Relaxed structures: amorphous SiO2/HfO2 with an oxide layer of 50% Ta and 50% Tm

Each slab has the added oxide between SiO2 below and HfO2 above. Learned potentials melted, quenched and relaxed it. DFT then relaxed only its middle, for up to 12 steps.

A slab (Hf24O112Si24Ta4Tm4), relaxed in r2SCAN:
168
Lattice="10.5 0 0 0 10.5 0 0 0 29" pbc="T T F"
O 6.755 5.609 5.264
O 3.919 6.022 5.255
O 9.316 6.219 5.272
O 10.026 8.776 5.271
O 8.464 3.611 5.439
O 1.366 6.71 5.437
O 8.96 0.891 5.654
Si 8.218 5.173 5.838
Si 10.4 7.28 5.839
Si 5.292 5.45 5.938
O 2.693 2.35 5.952
O 5.055 3.831 6.006
O 0.951 0.298 6.119
Si 9.948 10.167 6.121
Si 2.692 6.386 6.289
Si 8.991 2.382 6.358
O 4.995 1.237 6.646
Si 4.161 2.634 6.623
O 0.071 2.704 6.63
Si 1.38 1.749 6.717
O 3.12 7.67 7.183
O 5.401 6.365 7.305
O 5.299 9.043 7.257
O 2.547 5.173 7.382
O 8.339 5.241 7.457
O 10.437 7.407 7.47
O 9.418 9.768 7.62
O 8.08 2.36 7.712
Si 5.199 0.071 7.772
Si 4.609 7.704 7.84
O 3.86 3.095 8.145
O 1.715 1.569 8.28
O 6.625 0.3 8.48
Si 9.597 8.398 8.469
Si 3.162 4.442 8.71
O 8.208 7.57 8.739
O 3.906 0.121 8.75
Si 8.342 5.941 8.898
Si 7.824 1.332 8.992
Si 2.583 0.835 9.413
O 9.857 5.731 9.473
O 4.601 7.675 9.468
O 1.725 4.253 9.556
O 9.178 0.652 9.683
O 4.195 5.164 9.674
O 7.152 5.321 9.741
O 10.202 8.74 9.911
O 1.392 0.06 10.231
O 7.395 2.243 10.3
Si 0.33 4.715 10.299
O 9.74 3.458 10.421
Si 10.306 10.256 10.475
O 3.168 1.798 10.579
Si 4.33 6.504 10.595
Si 8.408 3.09 11.246
Si 7.083 5.68 11.312
O 5.625 6.262 11.583
O 3.11 6.733 11.56
O 8.234 6.815 11.609
O 0.612 5.297 11.758
O 7.547 4.27 11.995
Si 2.707 2.042 12.087
O 9.991 10.306 12.079
O 1.217 2.68 12.251
O 9.07 2.366 12.6
O 3.74 3.147 12.641
O 2.653 0.714 13.024
Tm 1.797 6.346 13.076
Si 8.552 7.249 13.122
O 1.747 8.519 13.223
O 7.154 0.834 13.278
Si 0.02 2.569 13.295
O 8.133 8.793 13.431
Ta 8.758 0.066 13.68
O 9.981 6.971 13.818
O 7.493 6.288 13.915
Si 3.942 3.685 14.146
O 5.408 4.399 14.104
Ta 1.491 10.06 14.053
O 0.119 1.198 14.16
O 10.474 3.775 14.406
O 2.794 4.721 14.604
O 10.296 9.434 14.866
Tm 6.168 1.482 15.039
O 4.082 2.369 15.111
Ta 6.809 5.069 15.136
O 3.717 7.358 15.074
O 5.864 9.954 15.516
O 8.25 0.46 15.587
O 2.47 9.851 15.664
O 7.216 3.299 15.794
Hf 10.014 7.712 15.801
O 0.881 6.206 15.964
Hf 4.3 8.89 16.027
Ta 10.324 4.492 16.13
O 8.783 5.629 16.178
O 5.93 6.215 16.23
Tm 3.067 5.938 16.522
O 8.245 8.115 16.63
Tm 2.924 2.469 17.015
O 4.313 4.235 17.121
Hf 7.429 9.943 17.124
O 9.502 3.244 17.208
O 1.444 4.225 17.319
O 3.837 0.523 17.455
O 0.535 8.444 17.495
O 6.404 1.251 17.552
O 1.155 1.123 17.679
O 3.351 8.111 17.706
O 5.908 8.485 17.653
Hf 7.548 2.908 17.946
Hf 7.108 6.727 17.903
Hf 2.072 9.876 18.013
O 6.847 4.737 18.216
O 8.913 10.008 18.567
Hf 4.88 4.47 19.04
O 3.201 5.647 18.999
O 3.54 2.772 19.08
Hf 4.809 1.092 19.223
Hf 10.235 1.246 19.221
O 8.541 6.991 19.15
Hf 9.985 8.259 19.246
Hf 1.508 4.734 19.312
Hf 4.667 8.383 19.329
O 8.567 2.162 19.365
O 5.721 6.557 19.526
O 3.374 9.945 19.615
O 6.016 2.804 19.662
O 0.707 6.491 19.691
O 0.768 9.917 19.725
O 5.967 9.922 19.74
O 0.829 2.894 19.793
O 4.792 1.168 21.385
O 10.042 1.173 21.383
O 4.796 4.669 21.386
O 10.045 4.674 21.384
O 4.798 8.174 21.388
O 10.049 8.166 21.386
O 2.067 1.168 21.579
O 7.316 1.169 21.582
O 2.071 4.669 21.581
O 7.32 4.67 21.58
O 2.075 8.168 21.579
O 7.323 8.167 21.581
Hf 0.953 2.919 21.866
Hf 6.202 2.919 21.869
Hf 0.955 6.419 21.87
Hf 6.206 6.418 21.87
Hf 0.955 9.917 21.866
Hf 6.204 9.917 21.87
Hf 3.538 1.167 22.968
Hf 8.787 1.169 22.967
Hf 3.538 4.666 22.969
Hf 8.79 4.669 22.969
Hf 3.541 8.167 22.971
Hf 8.792 8.167 22.97
O 4.829 2.918 23.338
O 10.08 2.921 23.335
O 4.833 6.416 23.339
O 10.084 6.418 23.341
O 4.833 9.919 23.343
O 10.082 9.921 23.334
O 2.389 2.916 23.395
O 7.639 2.92 23.396
O 2.392 6.419 23.399
O 7.643 6.418 23.398
O 2.391 9.916 23.395
O 7.641 9.917 23.396

A slab (Hf24O112Si24Ta4Tm4), relaxed in r2SCAN:
168
Lattice="10.5 0 0 0 10.5 0 0 0 29" pbc="T T F"
O 10.09 9.16 5.02
O 9.346 1.275 5.104
O 10.116 6.56 5.089
O 9.196 4.045 5.236
O 2.081 8.043 5.329
Si 0.441 7.893 5.601
O 7.469 5.895 5.77
Si 9.2 10.285 5.796
Si 9.087 5.543 5.881
O 4.703 9.292 5.92
O 7.614 9.796 5.892
Si 9.341 2.633 6.025
O 5.853 1.203 6.086
O 4.55 5.86 6.077
Si 3.198 8.731 6.402
Si 6.062 10.117 6.431
O 5.995 3.833 6.547
Si 6.083 5.442 6.543
O 0.166 2.857 6.927
Si 6.465 2.39 7.029
O 8.076 2.392 7.005
O 2.293 9.936 6.996
O 0.282 7.858 7.243
O 10.027 10.475 7.201
O 1.754 5.787 7.344
Si 3.392 6.002 7.278
O 9.614 5.577 7.457
O 3.493 7.612 7.554
Si 1.002 10.329 7.895
O 6.267 6.156 7.986
O 6.15 9.936 8.048
Si 0.398 6.431 8.053
O 3.85 4.76 8.247
O 1.461 1.271 8.477
O 6.029 2.026 8.547
Si 0.568 2.601 8.469
O 1.499 3.765 9.083
Si 6.339 0.572 9.242
O 1.034 9.479 9.275
O 9.766 2.438 9.422
Si 2.979 4.217 9.509
O 0.082 6.527 9.589
Si 6.401 6.469 9.57
O 7.837 7.284 9.761
O 7.8 0.727 9.931
O 5.007 7.142 10.171
O 5.225 0.19 10.348
O 3.77 3.053 10.308
O 6.601 5.109 10.421
O 2.843 5.543 10.397
Si 9.32 7.133 10.438
Si 8.86 1.797 10.628
Si 1.046 8.966 10.786
O 2.337 7.935 10.889
Si 3.576 6.856 10.966
O 9.985 8.485 10.997
O 7.99 3.054 11.266
Si 6.931 4.162 11.674
O 9.253 6.101 11.678
O 9.71 1.143 11.793
Si 4.938 0.028 11.936
Si 4.11 2.923 11.89
O 5.576 3.515 12.242
O 1.291 9.766 12.172
O 4.155 1.393 12.392
O 4.061 9.303 12.419
O 3.796 6.585 12.547
O 6.376 10.277 12.638
O 3.013 3.848 12.654
O 7.647 7.893 12.673
O 7.388 5.101 13.003
Si 8.368 6.473 12.967
Hf 2.572 8.565 13.493
Si 7.131 9.182 13.548
Tm 0.034 0.404 13.604
O 1.694 6.721 13.903
Ta 3.086 5.249 13.951
O 8.379 10.096 14.113
O 9.086 6.416 14.39
O 0.888 2.141 14.553
O 1.558 9.728 14.727
O 8.473 2.467 14.777
O 4.583 5.755 14.844
O 6.375 8.515 14.795
O 3.707 3.294 15.051
Tm 7.922 4.554 15.199
O 1.768 4.764 15.348
O 3.54 8.245 15.281
O 6.151 0.802 15.5
Ta 8.055 0.923 15.589
Tm 0.407 6.478 15.682
Ta 1.922 2.825 15.837
Hf 5.228 7.359 15.916
O 9.758 0.222 16.057
O 2.98 1.294 16.345
Hf 4.921 2.199 16.273
O 9.67 4.731 16.297
O 6.699 5.946 16.368
O 6.571 3.446 16.559
Tm 2.527 9.589 16.738
O 0.596 8.351 17.003
O 4.958 8.677 17.489
O 7.9 0.84 17.684
O 1.126 3.044 17.673
O 4.646 6.126 17.729
O 1.005 5.948 17.798
O 7.991 8.637 17.778
O 4.997 0.873 17.881
Hf 9.871 9.691 17.851
O 4.473 3.486 17.984
Ta 6.131 4.868 17.966
O 1.104 0.215 18.071
Hf 10.061 4.662 18.221
O 8.1 5.428 18.348
Hf 6.376 9.815 18.276
O 2.753 8.45 18.859
Hf 0.986 1.728 19.274
O 6.6 3.27 19.283
Hf 1.195 7.252 19.301
Hf 4.434 7.339 19.339
Hf 8.091 1.945 19.449
Hf 4.749 2.091 19.409
O 9.746 3.055 19.387
Hf 8.125 7.226 19.385
O 9.897 8.339 19.441
O 6.309 8.432 19.709
O 9.739 0.577 19.786
O 2.892 1.334 19.821
O 6.145 5.898 19.76
O 6.394 0.696 19.913
O 9.935 5.905 19.905
O 2.858 6.107 19.937
O 1.088 1.902 21.51
O 4.599 1.897 21.515
O 8.099 1.901 21.512
O 1.083 7.149 21.508
O 4.599 7.146 21.509
O 8.087 7.152 21.511
O 1.088 4.626 21.701
O 4.591 4.62 21.699
O 8.089 4.625 21.703
O 1.094 9.876 21.697
O 4.596 9.873 21.702
O 8.095 9.874 21.708
Hf 2.844 0.492 21.994
Hf 6.347 0.492 21.997
Hf 9.844 0.496 21.994
Hf 2.84 5.739 21.989
Hf 6.34 5.743 21.993
Hf 9.837 5.744 21.991
Hf 1.089 3.159 23.093
Hf 4.592 3.158 23.094
Hf 8.091 3.158 23.094
Hf 1.091 8.409 23.088
Hf 4.593 8.406 23.091
Hf 8.093 8.406 23.095
O 2.841 1.867 23.461
O 6.348 1.868 23.465
O 9.844 1.868 23.468
O 2.84 4.308 23.519
O 6.337 4.309 23.523
O 9.839 4.31 23.521
O 2.841 7.117 23.453
O 6.342 7.117 23.467
O 9.838 7.118 23.463
O 2.841 9.556 23.519
O 6.341 9.558 23.524
O 9.847 9.559 23.521

A slab (Hf24O112Si24Ta4Tm4), relaxed in r2SCAN:
168
Lattice="10.5 0 0 0 10.5 0 0 0 29" pbc="T T F"
O 8.869 8.301 5.162
O 10.175 5.834 5.283
O 0.759 0.532 5.42
O 6.502 7.397 5.409
O 6.655 10.052 5.412
O 6.299 2.237 5.548
O 0.396 3.266 5.465
O 8.28 4 5.564
O 0.887 8.255 5.724
Si 10.03 7.358 5.85
Si 7.415 8.677 5.806
Si 9.808 4.388 5.958
O 5.803 4.938 5.961
Si 6.811 3.659 6.155
Si 0.844 1.93 6.27
Si 6.358 0.833 6.393
Si 0.954 9.727 6.405
Si 6.037 6.415 6.604
O 2.39 1.992 6.833
O 4.859 0.7 7.109
O 2.43 9.941 7.073
O 4.779 7.23 7.246
O 7.738 0.859 7.292
O 9.678 7.114 7.413
O 7.6 8.695 7.449
O 10.159 9.803 7.427
Si 3.263 0.778 7.544
O 10.222 1.77 7.47
O 9.866 4.404 7.573
O 6.827 3.411 7.752
O 7.197 6.24 7.763
Si 9.21 0.554 7.939
Si 8.287 7.394 8.181
O 2.878 5.903 8.314
O 4.265 3.652 8.57
Si 3.914 7.117 8.589
O 1.537 3.765 8.737
Si 5.836 3.237 9.012
Si 0.024 4.275 8.993
O 3.151 0.858 9.131
Si 2.942 4.439 9.104
O 3.069 8.381 9.202
O 8.96 0.443 9.507
O 5.68 1.694 9.463
O 9.706 3.167 9.815
O 8.563 7.487 9.753
O 10.467 5.631 9.902
O 4.937 6.804 9.857
O 0.614 8.092 9.911
Si 4.355 1.081 10.192
O 6.572 3.998 10.216
Si 2.065 8.348 10.429
Si 9.949 7.064 10.503
O 2.892 4.51 10.735
O 4.762 10.112 10.727
Si 8.765 0.324 11.104
O 3.847 1.999 11.361
Si 9.671 3.136 11.416
Si 5.41 6.846 11.444
O 7.24 10.468 11.491
Si 7.046 4.398 11.727
O 9.805 9.802 11.688
O 6.718 5.97 11.757
O 9.025 1.753 11.859
O 8.706 4.35 11.946
Si 5.825 9.854 11.927
O 0.673 3.378 11.973
O 5.9 8.268 12.013
O 2.367 8.365 11.954
Si 2.093 4.182 12.114
O 9.889 7.15 12.082
O 4.169 6.349 12.339
O 6.322 3.526 12.819
O 1.65 5.581 12.776
Tm 4.792 2.228 13.173
O 5.327 0.083 13.298
O 2.888 3.441 13.352
Tm 10.439 9.062 13.486
Ta 2.887 7.09 13.613
Tm 10.094 5.807 13.761
O 1.559 0.077 13.921
O 1.175 7.493 14.31
O 4.014 8.209 14.499
O 9.015 7.67 14.735
O 8.585 4.83 14.868
O 3.391 5.649 15.033
O 4.102 1.939 15.212
Hf 2.42 3.732 15.331
O 0.643 4.543 15.34
O 9.933 10.267 15.328
Tm 4.784 9.987 15.377
Ta 1.32 0.31 15.708
O 6.847 1.55 15.682
O 6.94 9.441 15.817
O 6.236 6.959 15.895
O 6.002 4.224 16.041
Ta 4.929 5.677 16.241
Ta 7.95 7.806 16.21
O 1.608 2.137 16.292
O 2.669 9.774 16.311
Hf 8.388 0.552 16.424
Hf 9.272 4.304 16.523
Hf 5.377 2.348 16.682
O 9.489 2.286 16.748
O 3.671 3.914 17.022
O 8.615 6.262 17.337
O 4.73 0.492 17.413
O 8.713 9.129 17.489
O 0.544 0.319 17.809
O 0.493 4.356 17.956
O 4.639 5.973 18.042
O 7.789 3.948 18.191
O 7.642 0.883 18.342
Hf 0.728 2.341 18.296
O 0.848 7.598 18.596
O 6.945 7.681 18.846
O 5.346 2.541 18.888
O 2.671 2.369 19.05
Hf 4.1 4.243 19.056
Hf 7.549 5.835 19.155
Hf 0.733 9.438 19.18
Hf 7.571 9.475 19.228
Hf 4.114 0.816 19.256
Hf 0.687 5.816 19.318
Hf 7.764 2.481 19.527
O 9.668 2.386 19.58
O 2.504 10.101 19.808
O 5.956 4.823 19.916
O 2.433 5.041 19.863
O 9.347 5.355 19.929
O 9.421 9.777 19.95
O 5.818 10.259 19.9
O 0.656 1.091 21.496
O 4.16 1.086 21.495
O 7.664 1.09 21.5
O 0.66 6.341 21.508
O 4.162 6.337 21.505
O 7.667 6.339 21.504
O 0.663 3.814 21.704
O 4.159 3.81 21.694
O 7.664 3.813 21.699
O 0.664 9.061 21.696
O 4.165 9.059 21.69
O 7.668 9.062 21.694
Hf 2.412 4.928 21.991
Hf 5.912 4.927 21.985
Hf 9.414 4.93 21.992
Hf 2.414 10.176 21.976
Hf 5.916 10.177 21.979
Hf 9.415 10.181 21.982
Hf 0.661 2.339 23.086
Hf 4.16 2.339 23.081
Hf 7.662 2.341 23.086
Hf 0.664 7.595 23.091
Hf 4.165 7.593 23.086
Hf 7.666 7.593 23.087
O 2.41 1.045 23.447
O 5.911 1.046 23.452
O 9.412 1.048 23.457
O 2.414 3.487 23.519
O 5.909 3.487 23.509
O 9.411 3.49 23.518
O 2.414 6.3 23.462
O 5.917 6.297 23.457
O 9.413 6.3 23.466
O 2.417 8.742 23.509
O 5.915 8.739 23.507
O 9.415 8.744 23.514

A slab (Hf24O112Si24Ta4Tm4), relaxed in r2SCAN:
168
Lattice="10.5 0 0 0 10.5 0 0 0 29" pbc="T T F"
O 4.819 0.511 5.057
O 2.461 5.691 5.22
O 5.513 8.206 5.209
O 1.726 8.403 5.324
O 7.354 10.024 5.324
O 10.147 10.12 5.297
O 2.208 0.648 5.385
O 3.628 3.132 5.411
O 5.112 5.533 5.397
O 7.657 6.452 5.362
O 10.402 6.494 5.591
Si 3.611 1.467 5.733
Si 5.764 9.775 5.652
Si 3.704 4.766 5.823
Si 6.106 6.777 5.801
Si 1.202 9.896 5.803
Si 1.471 6.856 5.858
Si 8.765 9.824 6.141
Si 8.962 6.721 6.332
O 8.879 8.307 6.737
O 8.666 0.412 7.331
O 3.866 1.414 7.334
O 5.441 9.821 7.259
O 3.632 4.993 7.444
O 6.324 6.992 7.406
O 1.096 9.805 7.408
O 8.414 3.063 7.479
O 1.766 6.825 7.467
O 8.94 5.704 7.612
Si 7.987 1.631 8.128
Si 5.03 0.634 8.15
O 6.371 1.542 8.201
Si 3.048 6.274 8.289
Si 8.961 4.293 8.409
O 1.128 1.667 8.517
O 4.09 7.516 8.487
Si 1.028 0.093 8.829
O 0.04 3.918 8.769
Si 5.65 7.276 8.839
O 4.55 0.211 9.585
Si 1.072 2.921 9.556
O 8.393 1.492 9.69
O 7.965 4.319 9.704
O 2.483 5.805 9.727
O 6.099 8.519 9.721
O 10.221 10.223 9.653
O 5.958 5.971 9.751
O 2.686 3.157 9.917
O 2.096 10.251 10.015
O 5.31 3.565 10.304
Si 6.532 4.629 10.374
Si 9.016 0.262 10.57
O 8.245 9.364 10.63
O 0.383 2.684 10.959
Si 3.899 3.111 10.974
O 1.723 7.923 11.107
Si 6.829 8.88 11.129
Si 4.6 0.18 11.17
Si 2.455 6.469 11.219
Si 2.036 9.451 11.418
O 4.19 1.654 11.666
O 3.965 6.65 11.68
O 6.03 10.212 11.737
O 6.86 4.723 12.002
O 3.57 9.704 11.968
O 9.124 0.776 12.076
O 1.461 5.634 12.22
O 6.895 7.711 12.174
O 3.575 3.888 12.389
Tm 9.965 2.481 12.706
O 1.102 9.972 12.668
Tm 5.406 6.692 13.136
O 9.396 4.825 13.154
Si 7.792 4.588 13.33
O 1.374 2.04 13.474
Ta 2.684 3.163 13.922
Hf 0.544 5.86 13.943
O 7.864 3.04 13.979
O 0.811 7.797 14.011
Si 1.126 9.356 14.181
O 3.482 6.228 14.344
O 4.962 8.52 14.327
O 7.075 5.589 14.358
Hf 4.562 10.479 14.671
O 3.749 1.923 14.798
O 2.659 9.449 14.759
O 6.345 0.909 14.943
O 1.574 4.378 14.867
O 0.236 10.014 15.399
Ta 3.496 7.627 15.455
Ta 7.458 2.144 15.722
O 9.868 6.32 15.721
O 8.706 0.823 16.329
O 6.3 3.584 16.279
Tm 7.994 5.317 16.294
O 9.012 3.413 16.494
O 1.972 7.255 16.526
O 4.859 7.007 16.587
O 4.495 10.099 16.556
Ta 10.077 10.327 17.193
Hf 0.165 7.04 17.397
O 9.078 8.63 17.508
O 0.538 1.583 17.831
O 1.265 5.137 17.849
O 6.75 1.675 17.876
O 0.972 9.078 17.941
Hf 10.397 3.611 17.997
O 6.738 5.415 18.086
O 9.35 5.492 18.078
Hf 5.498 3.505 18.176
Hf 5.2 0.14 18.291
O 6.222 8.749 18.304
O 4.175 2.039 18.407
Hf 5.238 6.888 18.494
O 4.177 4.922 18.708
O 8.97 0.137 19.059
O 3.581 10.169 19.294
Tm 2.254 1.573 19.405
O 3.518 7.275 19.358
Hf 7.911 8.851 19.423
O 9.039 3.385 19.477
Hf 2.362 5.403 19.495
Hf 7.854 1.726 19.631
Hf 2.126 8.815 19.574
Hf 8.058 5.485 19.669
O 8.947 7.232 19.816
O 1.366 3.559 19.877
O 1.114 6.981 19.943
O 6.514 0.117 20.049
O 6.455 3.416 19.968
O 6.481 6.91 20.12
O 1.108 10.468 20.153
O 2.375 1.756 21.675
O 7.628 1.756 21.693
O 2.371 5.255 21.675
O 7.623 5.26 21.693
O 2.377 8.769 21.676
O 7.632 8.766 21.694
O 5.102 1.758 21.886
O 10.346 1.756 21.88
O 5.097 5.26 21.879
O 10.343 5.255 21.876
O 5.103 8.761 21.885
O 10.349 8.758 21.881
Hf 0.963 0.008 22.162
Hf 6.217 0.009 22.179
Hf 0.959 3.506 22.159
Hf 6.213 3.509 22.175
Hf 0.958 7.007 22.158
Hf 6.212 7.009 22.176
Hf 3.622 1.758 23.266
Hf 8.88 1.754 23.276
Hf 3.621 5.257 23.264
Hf 8.877 5.254 23.275
Hf 3.625 8.761 23.264
Hf 8.882 8.756 23.276
O 2.332 0.013 23.637
O 2.328 3.509 23.632
O 7.582 3.507 23.649
O 2.329 7.01 23.627
O 7.583 7.009 23.649
O 4.772 0.008 23.698
O 7.586 0.008 23.655
O 10.029 0.005 23.696
O 4.768 3.511 23.693
O 10.025 3.505 23.694
O 4.768 7.008 23.695
O 10.025 7.002 23.691

A slab (Hf24O112Si24Ta4Tm4), relaxed in r2SCAN:
168
Lattice="10.5 0 0 0 10.5 0 0 0 29" pbc="T T F"
O 3.032 5.545 5.002
O 1.016 7.548 5.037
O 3.666 2.724 5.079
O 10.329 9.98 5.228
O 8.821 7.913 5.303
O 6.169 8.656 5.427
O 4.324 0.111 5.463
O 1.853 0.997 5.61
O 9.912 2.078 5.723
O 6.963 6.157 5.667
Si 2.386 6.914 5.684
O 3.54 8.05 5.665
Si 10.304 8.427 5.705
Si 3.625 4.202 5.769
Si 3.38 1.358 5.931
Si 0.332 0.782 6.046
Si 7.364 7.682 5.971
Si 4.714 9.126 6.008
O 5.187 4.408 6.136
O 7.902 3.769 6.155
O 10.488 4.592 6.447
Si 6.7 4.818 6.513
Si 9.413 3.357 6.591
O 2.556 3.998 6.992
O 1.871 6.428 7.168
O 10.494 8.426 7.336
Si 1.29 4.928 7.404
O 3.558 1.579 7.537
O 0.295 0.471 7.649
O 7.48 7.823 7.57
O 4.841 9.188 7.61
O 6.757 5.049 8.124
O 9.469 2.91 8.152
Si 10.331 9.633 8.425
O 4.723 3.605 8.752
Si 4.149 2.063 8.941
O 0.988 4.467 8.909
Si 7.633 8.4 9.033
O 8.789 9.515 8.964
Si 4.997 9.785 9.111
O 5.274 0.88 9.209
Si 10.101 3.78 9.422
Si 5.742 4.694 9.35
O 9.23 5.115 9.702
O 6.347 9.092 9.718
O 0.706 9.674 9.754
O 3.73 9.273 9.98
O 3.08 2.015 10.082
O 4.858 5.846 10.066
O 7.837 7.181 10.139
O 6.875 4.45 10.513
Si 8.043 5.578 10.643
O 10.36 3.064 10.832
Si 0.543 9.895 11.375
O 2.817 4.88 11.504
Si 4.104 5.782 11.543
Si 3.282 8.798 11.459
Tm 2.104 2.929 11.588
O 3.864 7.36 11.846
O 1.733 8.87 11.848
O 9.596 9.364 11.825
O 0.791 0.891 11.942
O 8.276 5.93 12.189
Tm 8.011 8.203 12.225
O 3.981 9.879 12.488
O 5.122 5.238 12.717
Tm 9.811 2.271 12.828
O 7.985 1.291 13.108
O 3.28 2.113 13.242
O 6.537 9.449 13.329
O 1.1 3.298 13.78
O 9.418 4.336 13.76
O 8.858 7.417 13.939
Si 7.347 0.191 14.03
Si 8.585 5.757 14.001
Si 5.639 4.895 14.212
Ta 4.588 9.771 14.207
O 5.953 3.323 14.489
O 7.022 5.671 14.46
Ta 2.228 1.874 14.695
O 4.332 8.041 14.7
O 0.394 1.106 14.765
O 5.96 0.729 14.854
O 1.741 6.112 15.032
O 8.417 10.027 15.045
O 3.273 0.218 15.151
Hf 0.413 4.567 15.31
O 4.554 5.391 15.327
O 9.367 5.809 15.589
Si 6.227 2.236 15.662
Ta 3.252 6.717 15.877
O 7.772 1.972 16.035
O 2.525 3.167 16.038
Tm 8.929 7.938 16.044
Hf 9.49 0.808 16.187
O 10.255 2.916 16.634
O 10.408 9.418 16.597
O 5.13 2.394 16.811
O 7.048 8.335 16.845
O 2.911 8.356 16.767
O 0.644 5.327 17.518
O 3.074 5.765 17.549
Hf 3.821 3.673 17.691
O 8.956 0.219 18.117
O 5.341 4.76 18.224
O 5.099 10.328 18.227
O 1.737 0.214 18.336
Ta 10.337 3.808 18.302
O 8.659 4.58 18.425
O 9.404 7.615 18.543
Hf 3.312 9.256 18.484
Hf 6.513 8.848 18.574
Hf 0.095 9.208 18.574
O 1.838 3.514 18.832
O 4.713 7.835 18.933
O 1.73 7.963 19.155
O 3.822 2.322 19.302
Hf 1.825 5.931 19.287
O 7.004 2.195 19.567
O 10.336 2.308 19.63
Hf 5.371 5.987 19.716
Hf 8.625 6.081 19.738
O 7.026 7.319 19.706
Hf 5.37 1.153 19.766
Hf 8.636 1.154 19.84
Hf 1.907 1.563 19.781
O 0.057 5.205 20.128
O 3.475 5.285 20.221
O 7.031 10.189 20.182
O 10.359 10.244 20.291
O 3.446 10.445 20.276
O 7.006 4.968 20.365
O 1.739 1.009 21.89
O 5.247 1.011 21.885
O 8.749 1.005 21.894
O 1.736 6.256 21.891
O 5.245 6.256 21.887
O 8.741 6.255 21.89
O 1.74 3.732 22.079
O 5.243 3.735 22.08
O 8.74 3.728 22.08
O 1.744 8.984 22.082
O 5.248 8.986 22.07
O 8.75 8.981 22.082
Hf 3.49 4.852 22.372
Hf 6.994 4.852 22.374
Hf 10.489 4.851 22.372
Hf 3.497 10.103 22.368
Hf 7 10.104 22.369
Hf 10.497 10.104 22.38
Hf 1.742 2.267 23.471
Hf 5.244 2.269 23.469
Hf 8.742 2.267 23.475
Hf 1.741 7.518 23.471
Hf 5.244 7.521 23.464
Hf 8.743 7.516 23.472
O 3.498 0.979 23.836
O 6.994 0.98 23.838
O 3.492 6.231 23.837
O 6.994 6.23 23.843
O 10.491 6.227 23.843
O 10.497 0.978 23.851
O 3.491 3.42 23.899
O 6.992 3.421 23.904
O 10.491 3.419 23.9
O 3.497 8.67 23.893
O 6.992 8.671 23.894
O 10.494 8.669 23.907
